Relaxed structures from a DFT study of atomic I adsorbed on Si-terminated tetragonal MoSi2(112)

They can include metastable forms and reference structures, such as a clean host or a free molecule. Learned potentials proposed many of the starting structures, and made any amorphous part.

A slab (IMo24Si60), relaxed in rev-vdW-DF2 with the first 48 atoms held:
85
Lattice="12.8556 0 0 -3.222 9.6417 0 0 0 25" pbc="T T F"
Si 3.178 3.18 6
Si 9.606 3.18 6
Si -0.039 6.394 6
Si 6.389 6.394 6
Si 3.172 9.608 6
Si 9.6 9.608 6
Si 5.609 2.397 6.673
Si 12.036 2.397 6.673
Si 2.392 5.611 6.673
Si 8.82 5.611 6.673
Si -0.825 8.825 6.673
Si 5.603 8.825 6.673
Mo 1.581 1.583 7.321
Mo 8.009 1.583 7.321
Mo 4.793 4.797 7.321
Mo 11.22 4.797 7.321
Mo 1.576 8.011 7.321
Mo 8.004 8.011 7.321
Si 3.982 0.769 7.968
Si 10.41 0.769 7.968
Si 0.765 3.983 7.968
Si 7.193 3.983 7.968
Si 3.977 7.197 7.968
Si 10.404 7.197 7.968
Si 3.196 3.199 8.641
Si 9.624 3.199 8.641
Si -0.02 6.413 8.641
Si 6.407 6.413 8.641
Si 3.191 9.627 8.641
Si 9.619 9.627 8.641
Mo 5.597 2.385 9.289
Mo 12.024 2.385 9.289
Mo 2.38 5.599 9.289
Mo 8.808 5.599 9.289
Mo -0.836 8.813 9.289
Mo 5.591 8.813 9.289
Si 1.57 1.571 9.937
Si 7.997 1.571 9.937
Si 4.781 4.785 9.937
Si 11.209 4.785 9.937
Si 1.564 7.999 9.937
Si 7.992 7.999 9.937
Si 4 0.787 10.609
Si 10.428 0.787 10.609
Si 0.784 4.001 10.609
Si 7.212 4.001 10.609
Si 3.995 7.215 10.609
Si 10.423 7.215 10.609
Mo 3.189 3.19 11.261
Mo 9.616 3.189 11.263
Mo -0.028 6.402 11.261
Mo 6.407 6.401 11.257
Mo 3.18 9.622 11.261
Mo 9.613 9.618 11.261
Si 5.605 2.405 11.845
Si 12.033 2.404 11.846
Si 2.396 5.617 11.847
Si 8.816 5.619 11.846
Si -0.824 8.831 11.846
Si 5.609 8.831 11.843
Si 1.593 1.568 12.726
Si 8.016 1.569 12.725
Si 11.23 4.784 12.727
Si 1.594 7.989 12.743
Si 8.012 7.998 12.734
Si 4.794 4.793 12.755
Mo 4.016 7.226 13.146
Mo 4.023 0.809 13.174
Mo 10.451 0.806 13.172
Mo 0.804 4.02 13.165
Mo 7.231 4.019 13.168
Mo -2.408 7.233 13.166
Si 3.203 3.164 13.85
Si 9.644 3.142 13.863
Si 0.015 6.347 13.858
Si 6.424 6.366 13.861
Si 3.211 9.567 13.863
Si 9.642 9.57 13.86
Si -0.585 2.297 14.312
Si 5.802 2.311 14.314
Si 9.04 5.507 14.313
Si -0.59 8.707 14.313
Si 5.76 8.746 14.307
Si 2.612 5.512 14.44
I 2.587 5.604 16.953

A slab (IMo24Si60), relaxed in rev-vdW-DF2 with the first 48 atoms held:
85
Lattice="12.8556 0 0 -3.222 9.6417 0 0 0 25" pbc="T T F"
Si 3.178 3.18 6
Si 9.606 3.18 6
Si -0.039 6.394 6
Si 6.389 6.394 6
Si 3.172 9.608 6
Si 9.6 9.608 6
Si 5.609 2.397 6.673
Si 12.036 2.397 6.673
Si 2.392 5.611 6.673
Si 8.82 5.611 6.673
Si -0.825 8.825 6.673
Si 5.603 8.825 6.673
Mo 1.581 1.583 7.321
Mo 8.009 1.583 7.321
Mo 4.793 4.797 7.321
Mo 11.22 4.797 7.321
Mo 1.576 8.011 7.321
Mo 8.004 8.011 7.321
Si 3.982 0.769 7.968
Si 10.41 0.769 7.968
Si 0.765 3.983 7.968
Si 7.193 3.983 7.968
Si 3.977 7.197 7.968
Si 10.404 7.197 7.968
Si 3.196 3.199 8.641
Si 9.624 3.199 8.641
Si -0.02 6.413 8.641
Si 6.407 6.413 8.641
Si 3.191 9.627 8.641
Si 9.619 9.627 8.641
Mo 5.597 2.385 9.289
Mo 12.024 2.385 9.289
Mo 2.38 5.599 9.289
Mo 8.808 5.599 9.289
Mo -0.836 8.813 9.289
Mo 5.591 8.813 9.289
Si 1.57 1.571 9.937
Si 7.997 1.571 9.937
Si 4.781 4.785 9.937
Si 11.209 4.785 9.937
Si 1.564 7.999 9.937
Si 7.992 7.999 9.937
Si 4 0.787 10.609
Si 10.428 0.787 10.609
Si 0.784 4.001 10.609
Si 7.212 4.001 10.609
Si 3.995 7.215 10.609
Si 10.423 7.215 10.609
Mo 3.188 3.189 11.262
Mo 9.617 3.191 11.261
Mo -0.021 6.4 11.257
Mo 6.4 6.403 11.26
Mo 3.186 9.617 11.261
Mo 9.607 9.622 11.26
Si 5.605 2.404 11.847
Si 12.033 2.406 11.844
Si 2.388 5.62 11.846
Si 8.823 5.617 11.849
Si -0.818 8.83 11.843
Si 5.603 8.832 11.846
Si 1.588 1.568 12.722
Si 8.022 1.568 12.726
Si 4.802 4.782 12.726
Si 1.584 7.997 12.736
Si 8.021 7.99 12.741
Si 11.223 4.793 12.757
Mo -2.413 7.227 13.147
Mo 4.023 0.806 13.172
Mo 10.451 0.81 13.174
Mo 0.804 4.018 13.167
Mo 7.232 4.02 13.164
Mo 4.022 7.233 13.166
Si 9.631 3.164 13.848
Si 3.217 3.14 13.863
Si 6.441 6.345 13.857
Si -0.003 6.367 13.861
Si 3.216 9.568 13.86
Si 9.638 9.567 13.862
Si -0.62 2.308 14.313
Si 5.85 2.292 14.312
Si 2.615 5.505 14.314
Si -0.672 8.749 14.308
Si 5.845 8.703 14.312
Si 9.043 5.511 14.442
I 9.002 5.61 16.954
